Relaxed surfaces of In3O3N (R-3m)

Miller indices refer to the conventional cell with roughly a = 6.5 Å, c = 16.2 Å. A slab's termination, or an adsorbate's site, needn't be the most stable one. Unless it was free, the lattice is the bulk crystal's, which may come from another functional.

A (01-12) slab (36 In, 12 N and 36 O atoms), relaxed in r2SCAN with the first 30 atoms held:
84
Lattice="6.4976 0 0 0 12.8505 0 0 0 28.0452" pbc="T T F"
In 5.181 3.213 11.738
In 5.181 9.638 11.738
N 3.205 0 12.624
N 3.205 6.425 12.624
O 0.207 0 12.68
O 0.207 6.425 12.68
In 1.804 1.606 12.779
In 1.804 4.819 12.779
In 1.804 8.032 12.779
In 1.804 11.244 12.779
N 0.404 3.213 12.935
O 3.402 3.213 12.878
N 0.404 9.638 12.935
O 3.402 9.638 12.878
In 4.925 0 13.82
In 4.925 6.425 13.82
O 1.896 1.69 15.043
O 1.896 4.735 15.043
O 1.896 8.115 15.043
O 1.896 11.16 15.043
O 5.033 1.69 15.084
In 0.216 3.213 15.063
In 3.465 3.213 15.063
O 5.033 4.735 15.084
O 5.033 8.115 15.084
In 0.216 9.638 15.063
In 3.465 9.638 15.063
O 5.033 11.16 15.084
In 2.004 0 16.307
In 2.004 6.425 16.307
In 1.903 0.818 7.916
O 2.911 2.678 7.93
N 6.273 3.211 7.865
N 6.394 9.64 7.942
In 5.083 4.86 8.158
In 5.01 8.085 8.242
In 4.99 11.133 8.203
O 0.052 0.088 8.263
In 4.933 1.702 8.276
N 3.7 6.392 8.287
O 3.485 9.605 8.268
N 3.727 12.799 8.283
O 6.468 6.465 8.396
In 1.623 9.584 9.128
In 1.417 3.449 9.178
O 1.695 1.477 10.291
In 3.389 6.441 10.447
O 5.045 1.505 10.486
O 1.721 4.948 10.528
O 5.07 4.862 10.463
In 0.121 6.473 10.5
O 1.727 7.95 10.52
O 5.039 7.971 10.503
O 1.727 11.341 10.472
O 5.087 11.326 10.463
In 0.131 12.826 10.505
In 3.431 12.777 10.507
N 0.057 3.212 17.244
O 3.516 3.212 17.285
In 5.152 8.011 17.317
N 0.062 9.638 17.263
O 3.575 9.639 17.264
In 5.152 11.264 17.321
In 5.112 1.63 17.431
In 5.112 4.796 17.427
O 0.222 6.441 17.403
N 3.726 6.453 17.445
O 0.222 12.835 17.403
N 3.727 12.823 17.444
In 1.845 9.637 18.435
In 1.76 3.213 18.531
In 0.331 0.048 19.57
O 5.157 1.265 19.641
O 5.157 5.158 19.639
In 0.33 6.376 19.569
In 3.471 6.426 19.564
In 3.47 12.849 19.565
O 1.902 1.443 19.693
O 1.902 4.982 19.693
O 1.844 7.911 19.736
O 5.19 7.913 19.713
O 1.844 11.364 19.736
O 5.191 11.361 19.713
In 5.926 9.637 20.589

A (01-12) slab (36 In, 12 N and 36 O atoms), relaxed in r2SCAN with the first 30 atoms held:
84
Lattice="6.4976 0 0 0 12.8505 0 0 0 28.0452" pbc="T T F"
In 5.181 3.213 11.738
In 5.181 9.638 11.738
N 3.205 0 12.624
N 3.205 6.425 12.624
O 0.207 0 12.68
O 0.207 6.425 12.68
In 1.804 1.606 12.779
In 1.804 4.819 12.779
In 1.804 8.032 12.779
In 1.804 11.244 12.779
N 0.404 3.213 12.935
O 3.402 3.213 12.878
N 0.404 9.638 12.935
O 3.402 9.638 12.878
In 4.925 0 13.82
In 4.925 6.425 13.82
O 1.896 1.69 15.043
O 1.896 4.735 15.043
O 1.896 8.115 15.043
O 1.896 11.16 15.043
O 5.033 1.69 15.084
In 0.216 3.213 15.063
In 3.465 3.213 15.063
O 5.033 4.735 15.084
O 5.033 8.115 15.084
In 0.216 9.638 15.063
In 3.465 9.638 15.063
O 5.033 11.16 15.084
In 2.004 0 16.307
In 2.004 6.425 16.307
In 1.901 0.821 7.918
O 2.913 2.678 7.928
N 6.276 3.208 7.865
N 6.394 9.64 7.95
In 5.087 4.859 8.158
In 5.008 8.08 8.236
In 4.987 11.133 8.205
O 0.051 0.086 8.262
In 4.933 1.702 8.275
N 3.698 6.386 8.289
O 3.484 9.605 8.263
N 3.726 12.8 8.283
O 6.472 6.461 8.397
In 1.627 9.585 9.13
In 1.421 3.454 9.174
O 1.695 1.477 10.288
In 3.391 6.44 10.448
O 5.045 1.505 10.485
O 1.722 4.949 10.529
O 5.07 4.862 10.463
In 0.123 6.474 10.499
O 1.73 7.951 10.52
O 5.04 7.972 10.5
O 1.726 11.34 10.472
O 5.086 11.326 10.463
In 0.131 12.826 10.505
In 3.431 12.779 10.507
N 0.08 3.212 17.237
N 0.009 9.638 17.229
O 3.535 3.212 17.3
In 5.118 8.011 17.318
O 3.517 9.639 17.308
In 5.118 11.264 17.322
N 3.737 0.005 17.427
In 5.149 1.629 17.429
In 5.149 4.797 17.425
N 3.737 6.421 17.427
O 0.236 6.475 17.426
O 0.236 12.801 17.426
In 1.767 3.213 18.539
In 1.706 9.637 18.455
In 3.494 0.064 19.545
In 3.495 6.36 19.545
O 5.226 1.255 19.64
O 5.227 5.168 19.639
In 0.353 6.453 19.595
In 0.353 12.822 19.596
O 1.89 1.436 19.699
O 1.891 4.989 19.7
O 1.941 7.922 19.744
O 5.133 7.927 19.717
O 5.132 11.348 19.716
O 1.94 11.353 19.744
In 4.301 9.637 20.547

A (11-23) slab (48 In, 16 N and 48 O atoms), relaxed in r2SCAN:
112
Lattice="6.4976 0 0 -0.1439 21.3315 0 0 0 25.3483" pbc="T T F"
In 1.531 19.005 7.249
N 2.958 20.489 7.494
O -0.042 20.25 7.771
N 0.509 10.859 7.856
O 1.528 14.87 7.879
O 4.76 15.038 7.945
O 4.894 4.722 7.962
O 3.617 9.431 8.011
O 1.658 4.833 8.081
In 1.633 0.428 8.365
In 1.593 12.736 8.368
In 4.96 10.866 8.538
In -0.075 16.131 8.541
In 3.109 16.149 8.468
In 5.032 2.801 8.613
In 4.613 19.832 8.629
In 0.018 5.943 8.705
In 3.312 6.015 8.752
In 1.784 9.45 8.84
O 1.517 17.647 8.895
O 4.685 17.708 8.923
N 0.317 1.914 9.148
O 3.231 1.945 9.166
O 4.977 7.188 9.327
O 1.612 7.353 9.28
N 3.473 12.336 9.296
O -0.048 12.671 9.655
In 1.712 3.476 9.805
In 4.768 13.937 9.921
O 1.578 20.906 10.42
O 3.18 15.451 10.501
O 4.733 20.919 10.488
O 0.085 4.843 10.635
N 3.093 4.925 10.637
N 6.188 15.502 10.553
O 5.015 10.221 10.73
O 1.629 10.208 10.884
In 1.645 18.806 10.866
In 0.064 0.936 11.119
In 3.299 0.932 11.145
In 5.067 8.178 11.163
In 4.742 16.919 11.18
In 1.668 6.287 11.446
In 3.301 11.552 11.355
In 0.032 11.597 11.464
In 1.431 14.952 11.58
O 1.718 2.306 11.747
In 4.812 4.448 11.721
O 4.9 2.315 11.773
O 6.369 18.37 11.878
O 4.889 12.956 11.997
N 3.359 18.348 11.952
O 1.672 12.922 12.073
O 3.288 7.676 12.231
N 0.271 7.65 12.287
In 4.796 19.856 12.517
In 1.702 9.174 12.831
O 3.354 0.023 13.117
N 6.371 0.048 13.061
O 4.825 16.108 13.276
N 3.139 10.681 13.396
O 1.609 16.074 13.352
O 0.129 10.659 13.471
In 1.83 3.251 13.627
O 1.742 5.383 13.576
O 4.923 5.393 13.601
In 5.067 14.078 13.768
In 4.974 1.411 13.903
In -0.032 17.433 13.884
In 3.196 17.478 13.993
In 0.08 6.762 14.229
In 3.342 6.767 14.203
In 1.755 12.111 14.169
In 1.43 20.852 14.186
In 4.852 10.224 14.482
O 4.868 18.822 14.465
O 1.483 18.809 14.618
N 3.549 2.773 14.712
O 0.059 2.855 14.713
N 0.309 13.528 14.795
O 3.317 13.579 14.847
O 1.764 8.111 14.86
O 4.919 8.124 14.929
In 1.73 15.093 15.428
In 4.93 4.223 15.543
O 0.048 16.359 15.693
O 1.664 0.511 16.022
O 5.03 0.346 16.069
N 3.025 16.694 16.052
O 3.41 5.753 16.182
N 6.325 5.785 16.2
O 1.812 11.322 16.425
O 4.981 11.383 16.454
In 4.714 19.58 16.508
In 3.33 1.683 16.596
In 0.126 1.756 16.643
In 1.61 4.897 16.735
In 1.885 9.198 16.72
In 0.075 12.899 16.808
In 1.538 18.164 16.81
In 3.388 12.881 16.88
In 5.008 7.27 16.983
In 4.905 16.294 16.98
O 4.983 2.866 17.268
O 2.881 19.599 17.337
O 1.747 2.976 17.387
O 1.737 13.992 17.403
O 4.97 14.16 17.469
N 5.989 18.171 17.492
O 0.042 8.78 17.578
N 3.54 8.541 17.854
In 4.967 10.025 18.099

A (02-21) slab (48 In, 16 N and 48 O atoms), relaxed in r2SCAN:
112
Lattice="11.2956 0 0 3.6548 12.3198 0 0 0 25.3044" pbc="T T F"
In 11.122 0.041 7.627
O 11.12 4.864 7.577
O 12.07 8.379 7.602
N 7.012 11.344 7.629
O 10.209 1.836 7.724
N 5.059 5.178 7.674
O 13.02 11.384 7.724
O 4.585 2.076 8.13
O 6.357 8.083 8.082
In 11.636 6.603 8.384
In 8.843 10.791 8.416
In 8.429 0.873 8.526
In 6.869 4.652 8.463
In 2.923 0.852 8.559
In 3.592 3.993 8.563
In 4.521 7.006 8.56
In 5.664 10.009 8.551
In 11.312 3.324 8.83
In 13.166 9.522 8.817
O 7.451 2.707 9.131
O 10.259 12.189 9.115
N 2.001 2.689 9.213
O 2.548 5.956 9.161
N 3.874 8.977 9.186
O 4.638 12.034 9.248
O 8.295 5.844 9.258
O 9.219 9.001 9.255
In 7.522 7.767 9.759
In 5.603 1.75 9.892
N 9.166 0.641 10.533
N 11.114 6.745 10.503
O 3.82 0.601 10.588
O 4.638 3.622 10.603
O 5.574 6.773 10.576
O 6.514 9.717 10.572
O 10.336 3.583 10.706
O 12.193 9.838 10.689
In 11.119 0.051 11.026
In 9.39 5.573 11.111
In 13.066 6.182 11.102
In 10.318 8.666 11.099
In 2.805 2.523 11.298
In 8.45 2.541 11.265
In 4.678 8.664 11.278
In 11.193 11.753 11.25
O 8.466 7.531 11.735
In 7.597 11.117 11.71
O 6.581 1.405 11.788
In 5.724 5.038 11.775
N 7.727 4.411 11.987
O 3.659 10.56 12.04
N 9.595 10.553 11.974
O 0.95 1.475 12.053
O 1.834 4.351 12.104
O 2.84 7.675 12.092
In 13.131 9.507 12.637
In 11.288 3.355 12.667
O 10.283 5.187 13.212
O 11.289 8.511 13.2
N 3.528 2.309 13.331
O 9.464 2.302 13.264
N 5.396 8.45 13.317
O 12.173 11.387 13.252
In 7.399 7.824 13.53
O 6.542 11.457 13.516
In 5.526 1.744 13.595
O 4.657 5.331 13.569
In 8.445 4.197 14.027
In 4.673 10.32 14.039
In 10.318 10.339 14.007
In 1.93 1.109 14.054
In 2.805 4.195 14.205
In 11.353 6.68 14.202
In 3.733 7.289 14.193
In 9.645 0.491 14.279
O 0.93 3.024 14.615
O 2.787 9.279 14.599
O 6.609 3.145 14.733
O 7.549 6.089 14.729
O 8.485 9.24 14.701
O 9.303 12.261 14.716
N 2.009 6.117 14.801
N 3.957 12.221 14.771
In 7.52 11.112 15.412
In 5.602 5.095 15.545
O 3.904 3.861 16.05
O 4.828 7.018 16.046
O 8.485 0.828 16.056
N 9.249 3.885 16.118
O 10.575 6.906 16.143
N 11.122 10.173 16.092
O 2.864 0.673 16.189
O 5.672 10.154 16.173
In 11.253 3.34 16.488
In 13.106 9.537 16.475
In 8.602 5.856 16.745
In 9.531 8.869 16.742
In 10.2 12.01 16.745
In 7.459 2.853 16.753
In 6.254 8.209 16.842
In 4.694 11.989 16.778
In 4.28 2.071 16.889
In 12.783 6.259 16.921
O 6.766 4.779 17.222
O 8.538 10.786 17.174
O 11.399 1.478 17.58
N 8.064 7.683 17.63
O 14.21 11.026 17.581
In 9.642 0.501 17.677
N 6.111 1.518 17.676
O 12.349 4.483 17.702
O 13.299 7.998 17.727

A (01-15) slab (48 In, 16 N and 48 O atoms), relaxed in r2SCAN:
112
Lattice="11.1708 0 0 -3.6957 12.3076 0 0 0 25.4379" pbc="T T F"
In 2.998 4.475 7.554
O 3.314 9.436 7.729
O 6.521 0.897 7.793
O 4.723 3.387 7.758
O 3.98 6.226 7.778
O -2.504 9.277 7.829
O 10.096 2.959 7.982
N -1.592 6.332 8.056
N -3.334 12.266 8.066
In 8.177 2.262 8.281
In 6.84 8.837 8.401
In 0.774 1.903 8.525
In -0.239 4.878 8.529
In -0.719 8.192 8.537
In -1.614 11.186 8.528
In 3.612 11.269 8.506
In 5.67 5.124 8.56
N 0.142 10.098 8.846
N 1.603 3.845 8.881
In 4.918 1.601 8.984
In 3.03 7.844 8.966
O 7.391 4.034 9.125
O 6.58 6.934 9.166
O 2.958 0.971 9.279
O 1.12 6.997 9.284
O 5.634 10.173 9.281
O 8.576 0.553 9.352
In 8.524 5.998 9.882
In 6.751 11.966 9.921
O 4.769 4.804 10.503
O 2.957 10.991 10.553
O 0.255 1.684 10.678
O -0.764 4.857 10.686
O -1.619 7.838 10.651
O -2.52 11.026 10.653
In 2.772 4.2 10.827
In 0.937 10.356 10.765
N 5.906 1.785 10.86
N 3.986 7.913 10.872
In 0.19 6.758 11.249
In 2.055 0.612 11.275
In 6.694 3.689 11.334
In 4.792 9.838 11.346
In 7.629 0.569 11.374
In 5.699 6.76 11.352
N 7.467 5.623 11.709
N 5.679 11.718 11.793
In -0.691 3.122 11.9
In -2.548 9.303 11.856
O 2.936 2.493 12.006
O 1.928 5.671 12.019
O 1.066 8.62 12.008
O 0.129 11.884 12.008
O 8.471 2.548 12.131
O 6.611 8.668 12.1
In 4.865 1.434 12.711
In 2.945 7.62 12.727
O 1.199 0.386 13.338
O -0.662 6.506 13.307
O 6.744 0.434 13.43
O 5.882 3.383 13.419
O 4.874 6.561 13.431
O 3.985 9.478 13.429
In 8.501 5.931 13.538
N -1.564 9.643 13.645
In 6.663 12.058 13.582
N 0.343 3.431 13.729
In 2.11 2.294 14.086
In 1.116 5.365 14.104
In 0.181 8.484 14.064
In -0.678 11.523 14.092
In 7.62 2.295 14.189
In 5.754 8.442 14.163
N 3.824 1.141 14.565
In 5.038 4.854 14.611
N 1.904 7.269 14.577
In 3.177 11.005 14.673
O 9.429 1.216 14.787
O 8.574 4.197 14.752
O 7.555 7.37 14.76
O 6.635 10.336 14.784
O 3.041 4.25 14.935
O 1.157 10.37 14.885
In -2.637 9.395 15.517
In -0.714 3.056 15.556
O -0.767 8.5 16.085
O 6.689 2.057 16.154
O 4.852 8.083 16.159
O -1.52 11.188 16.157
O 1.23 2.12 16.272
O 0.419 5.02 16.312
In 4.78 1.21 16.472
In 2.892 7.453 16.454
N 6.207 5.209 16.557
N 3.972 11.263 16.592
In 8.528 0.862 16.901
In 2.14 3.93 16.878
In 8.048 4.176 16.909
In 7.035 7.151 16.913
In 0.502 10.092 16.932
In 5.728 10.176 16.91
In 0.97 0.217 17.037
In -0.367 6.792 17.157
N 9.402 2.721 17.382
N 7.448 9.096 17.371
O 8.885 6.095 17.456
O 1.289 8.157 17.645
O 6.619 12.085 17.609
O 3.83 2.828 17.66
O 3.087 5.667 17.68
O 0.8 11.925 17.709
In 4.811 4.579 17.884

A (0001) slab (24 In, 8 N and 24 O atoms), relaxed in r2SCAN:
56
Lattice="6.4252 0 0 0 11.1288 0 0 0 25.0091" pbc="T T F"
In 0 11.112 6.926
In 3.213 1.792 8.231
In 0 7.431 8.244
O 1.455 0.818 8.366
O 4.97 0.818 8.366
O 0 9.455 8.369
O 1.68 6.458 8.543
O 4.746 6.458 8.543
O 3.213 3.716 8.602
N 0 3.67 8.823
N 3.213 9.315 8.827
In 1.621 4.654 9.733
In 4.804 4.654 9.733
In 3.213 7.402 9.718
In 0 1.855 9.845
In 1.607 10.186 9.834
In 4.818 10.186 9.834
N 3.213 5.569 10.863
N 0 11.123 10.859
O 1.527 2.816 11.215
O 4.899 2.816 11.215
O 0 5.474 11.192
O 1.665 8.389 11.202
O 4.76 8.389 11.202
O 3.213 11.076 11.2
In 3.213 1.88 12.054
In 0 7.399 12.063
In 0 3.739 12.502
In 3.213 9.245 12.507
In 3.213 5.585 12.946
In 0 11.104 12.956
O 0 1.907 13.809
O 1.547 4.595 13.807
O 4.878 4.595 13.807
O 3.213 7.51 13.817
O 1.686 10.167 13.794
O 4.739 10.167 13.794
N 3.213 1.861 14.15
N 0 7.414 14.146
In 3.213 0 15.164
In 1.606 2.797 15.175
In 4.82 2.797 15.175
In 0 5.581 15.291
In 1.591 8.33 15.276
In 4.834 8.33 15.276
N 0 3.669 16.182
N 3.213 9.314 16.186
O 0 9.268 16.407
O 1.533 6.526 16.466
O 4.892 6.526 16.466
O 1.757 1.037 16.643
O 4.668 1.037 16.643
O 3.213 3.529 16.64
In 0 0.062 16.778
In 3.213 5.552 16.765
In 3.213 1.871 18.084

A (11-23) slab (72 In, 24 N and 72 O atoms), relaxed in r2SCAN with the first 58 atoms held:
168
Lattice="6.4976 0 0 -0.1439 21.3315 0 0 0 30.8525" pbc="T T F"
In 1.66 9.182 12.674
In 4.837 19.848 12.674
N 6.382 0.035 13.222
N 3.061 10.7 13.222
O 3.384 0.01 13.273
O 0.063 10.676 13.273
O 1.752 5.385 13.38
O 4.889 5.368 13.416
O 1.569 16.034 13.416
O 4.929 16.051 13.38
In 1.86 3.317 13.798
In 5.037 13.982 13.798
In 4.981 1.419 14.05
In 0.072 6.752 14.05
In 3.321 6.752 14.05
In 1.66 12.085 14.05
In 0 17.418 14.05
In 3.249 17.418 14.05
In 4.782 10.188 14.303
In 1.461 20.854 14.303
O 1.752 8.137 14.684
O 4.889 8.119 14.721
O 1.569 18.785 14.721
O 4.929 18.802 14.684
O 0.081 2.828 14.828
O 3.258 13.494 14.828
N 3.58 2.804 14.879
N 0.26 13.47 14.879
In 4.981 4.322 15.426
In 1.66 14.988 15.426
O 3.384 5.816 16.025
N 6.382 5.84 15.974
O 0.063 16.482 16.025
N 3.061 16.506 15.974
O 5.073 0.525 16.132
O 1.752 11.191 16.132
O 1.712 0.508 16.168
O 4.889 11.174 16.168
In 1.86 9.123 16.55
In 5.037 19.788 16.55
In 0.144 1.892 16.802
In 3.393 1.892 16.802
In 4.981 7.225 16.802
In 0.072 12.558 16.802
In 3.321 12.558 16.802
In 1.66 17.891 16.802
In 1.605 5.328 17.055
In 4.782 15.994 17.055
O 5.073 3.277 17.436
O 1.752 13.943 17.436
O 1.712 3.26 17.473
O 4.889 13.925 17.473
O 0.081 8.634 17.58
N 3.58 8.61 17.631
N 0.26 19.276 17.631
O 3.258 19.3 17.58
In 4.981 10.128 18.178
In 1.66 20.794 18.178
In 1.544 18.996 7.328
N 2.972 20.482 7.612
O 3.589 9.532 7.843
N 0.493 10.929 7.76
O 4.895 4.627 7.863
O 1.521 14.963 7.912
O -0.023 20.248 7.879
O 1.636 4.739 8.003
O 4.741 15.135 7.968
In 1.572 12.805 8.311
In 4.925 10.946 8.429
In 1.649 0.394 8.498
In 3.101 16.231 8.545
In 5.045 2.751 8.631
In 0.01 5.895 8.575
In 3.299 5.938 8.604
In -0.085 16.212 8.576
In 1.766 9.452 8.693
In 4.633 19.87 8.754
O 4.703 17.754 9.05
O 4.953 7.153 9.149
O 1.613 7.332 9.081
O 1.528 17.703 9.053
N 3.447 12.412 9.231
N 0.311 1.868 9.259
O 3.259 1.905 9.267
O 6.381 12.694 9.537
In 1.705 3.444 9.814
In 4.742 13.989 9.917
O 0.069 4.823 10.516
N 3.099 4.909 10.506
O 4.971 10.223 10.573
O 3.187 15.502 10.573
N 6.186 15.52 10.567
O 1.6 20.902 10.576
O 4.754 20.911 10.645
O 1.584 10.225 10.708
In 5.039 8.169 10.988
In 1.68 18.807 11.005
In 3.257 11.563 11.247
In 0.087 0.949 11.272
In 3.316 0.943 11.281
In 1.674 6.287 11.3
In -0.014 11.596 11.327
In 4.795 16.929 11.271
In 4.801 4.415 11.594
In 1.414 14.977 11.592
O 1.746 2.326 11.885
O 4.915 2.306 11.902
O 1.602 12.942 11.99
O 4.865 12.974 11.953
O -0.087 18.361 12.048
N 0.253 7.645 12.107
O 3.265 7.68 12.063
N 3.415 18.337 12.09
N 6.389 11.665 18.746
O 0.231 0.95 18.805
N 3.226 0.973 18.763
O 3.377 11.631 18.79
O 1.776 6.336 18.9
O 5.039 6.369 18.862
O 1.726 17.005 18.951
O 4.896 16.984 18.968
In 5.227 4.333 19.261
In 1.84 14.895 19.259
In 0.158 7.715 19.526
In 1.846 2.382 19.582
In 3.384 7.747 19.605
In 4.968 13.024 19.553
In 0.057 18.362 19.581
In 3.325 18.368 19.572
In 4.961 0.503 19.848
In 1.602 11.141 19.864
O 5.058 9.086 20.144
O 1.744 19.731 20.207
N 0.455 3.79 20.286
O 3.454 3.808 20.28
O 1.671 9.087 20.28
N 3.542 14.401 20.346
O 0.075 14.487 20.337
O 4.898 19.74 20.277
In 1.899 5.321 20.936
In 4.936 15.866 21.039
O 0.26 6.617 21.315
N 3.194 6.899 21.621
O 3.383 17.406 21.585
N 6.331 17.442 21.594
O 1.688 12.157 21.704
O 1.939 1.556 21.803
O 5.114 1.607 21.8
O 5.029 11.978 21.771
In 1.864 20.772 22.099
In 4.876 9.858 22.16
In 3.343 13.372 22.249
In 1.596 16.559 22.222
In 0.229 3.099 22.276
In 3.541 3.08 22.307
In 0.134 13.415 22.277
In 1.716 8.365 22.424
In 4.993 18.917 22.354
In 5.069 6.506 22.542
O 5.005 14.572 22.85
O 1.9 4.175 22.885
O 5.121 4.347 22.941
O 3.053 9.778 23.009
O 1.746 14.684 22.99
O 0.023 20.394 22.974
N 6.148 8.382 23.092
N 3.525 20.16 23.241
In 5.098 0.315 23.524

A (02-21) slab (72 In, 24 N and 72 O atoms), relaxed in r2SCAN with the first 58 atoms held:
168
Lattice="11.2956 0 0 3.6548 12.3198 0 0 0 30.7865" pbc="T T F"
In 11.296 3.351 12.652
In 13.123 9.511 12.652
N 3.522 2.306 13.291
O 9.491 2.298 13.296
O 10.357 5.218 13.296
N 5.349 8.466 13.291
O 11.318 8.458 13.296
O 12.184 11.377 13.296
O 4.709 5.305 13.439
O 6.537 11.465 13.439
In 5.501 1.719 13.65
In 7.328 7.879 13.65
In 1.91 1.109 14.023
In 2.824 4.189 14.023
In 8.472 4.189 14.023
In 3.738 7.269 14.023
In 4.651 10.349 14.023
In 10.299 10.349 14.023
In 9.615 0.499 14.396
In 11.442 6.658 14.396
O 0.939 3.073 14.607
O 2.766 9.232 14.607
O 6.586 3.16 14.75
O 7.452 6.079 14.75
O 8.414 9.32 14.75
O 9.28 12.239 14.75
N 2.126 6.071 14.755
N 3.954 12.231 14.755
In 5.648 5.027 15.393
In 7.475 11.186 15.393
O 2.882 0.733 16.037
O 3.843 3.974 16.037
N 9.169 3.982 16.032
O 4.709 6.893 16.037
O 5.671 10.134 16.037
N 10.997 10.142 16.032
O 8.53 0.821 16.18
O 10.357 6.98 16.18
In 11.149 3.395 16.391
In 12.976 9.554 16.391
In 7.558 2.784 16.764
In 2.824 5.864 16.764
In 8.472 5.864 16.764
In 9.385 8.944 16.764
In 4.651 12.024 16.764
In 10.299 12.024 16.764
In 3.967 2.174 17.137
In 5.795 8.334 17.137
O 6.586 4.748 17.348
O 8.414 10.908 17.348
N 5.947 1.587 17.496
O 11.273 1.595 17.491
O 12.234 4.836 17.491
N 7.774 7.747 17.496
O 13.1 7.755 17.491
O 14.062 10.995 17.491
In 9.468 0.542 18.134
In 11.296 6.702 18.134
O 11.053 4.873 7.593
N 5.087 5.176 7.648
O 12.016 8.405 7.615
N 7.048 11.327 7.606
In 11.122 0.031 7.653
O 10.216 1.83 7.741
O 13.017 11.38 7.739
O 4.616 2.068 8.115
O 6.382 8.073 8.087
In 6.897 4.652 8.444
In 11.55 6.629 8.371
In 8.865 10.768 8.431
In 2.952 0.842 8.516
In 8.432 0.869 8.539
In 3.617 3.987 8.53
In 4.533 7.004 8.531
In 5.683 10.001 8.516
In 11.321 3.33 8.831
In 13.151 9.513 8.83
O 7.465 2.708 9.142
O 2.551 5.953 9.116
N 3.876 8.983 9.14
O 10.27 12.178 9.136
N 2.017 2.679 9.162
O 8.284 5.842 9.313
O 9.222 8.991 9.307
O 4.662 12.028 9.252
In 7.518 7.77 9.8
In 5.622 1.74 9.894
N 9.169 0.634 10.544
O 5.566 6.786 10.548
N 11.092 6.754 10.502
O 6.513 9.72 10.549
O 3.839 0.589 10.553
O 4.658 3.615 10.561
O 10.344 3.592 10.713
O 12.183 9.827 10.712
In 11.123 0.049 11.029
In 13.05 6.185 11.042
In 2.817 2.493 11.244
In 9.403 5.591 11.169
In 10.308 8.648 11.173
In 4.672 8.691 11.235
In 8.469 2.526 11.287
In 11.205 11.752 11.285
In 5.789 5.029 11.678
In 7.611 11.108 11.683
O 6.577 1.407 11.824
O 8.424 7.541 11.823
O 0.96 1.488 12.017
O 1.832 4.341 12.021
N 7.769 4.401 12.003
O 2.823 7.685 12.021
O 3.645 10.549 12.017
N 9.605 10.547 11.996
O 8.508 2.405 18.77
N 3.518 5.666 18.791
O 9.478 5.664 18.769
O 10.3 8.528 18.766
N 5.354 11.812 18.783
O 11.291 11.872 18.766
O 2.891 2.486 18.963
O 4.699 8.672 18.963
In 5.512 5.105 19.104
In 7.334 11.184 19.109
In 0.999 1.367 19.499
In 6.652 1.4 19.543
In 1.918 4.461 19.501
In 8.451 7.522 19.552
In 2.815 7.565 19.614
In 3.72 10.621 19.617
In 11.368 10.028 19.745
In 9.641 3.844 19.758
O 10.42 0.301 20.074
O 12.236 6.386 20.075
O 4.81 0.278 20.225
O 5.629 3.304 20.234
N 11.594 3.259 20.242
O 6.61 6.493 20.238
O 7.557 9.427 20.239
N 13.326 9.459 20.284
In 3.846 2.153 20.892
In 5.605 8.443 20.986
O 8.461 4.185 21.535
O 3.901 7.222 21.48
O 4.839 10.371 21.474
O 2.003 1.185 21.644
N 7.451 1.214 21.625
N 9.247 7.23 21.647
O 2.853 4.034 21.651
O 10.572 10.26 21.67
In 9.442 0.563 21.956
In 11.267 6.7 21.957
In 1.037 3.024 22.248
In 6.516 3.051 22.27
In 7.44 6.212 22.27
In 8.59 9.209 22.256
In 6.226 11.561 22.343
In 9.506 12.226 22.256
In 4.258 5.445 22.355
In 12.868 9.584 22.416
O 4.852 1.825 22.671
O 6.741 8.14 22.7
O 10.548 2.063 23.045
O 11.402 4.832 23.047
In 9.642 3.862 23.133
N 8.036 11.037 23.139
N 6.075 4.886 23.18
O 12.403 7.808 23.172
O 13.365 11.34 23.194
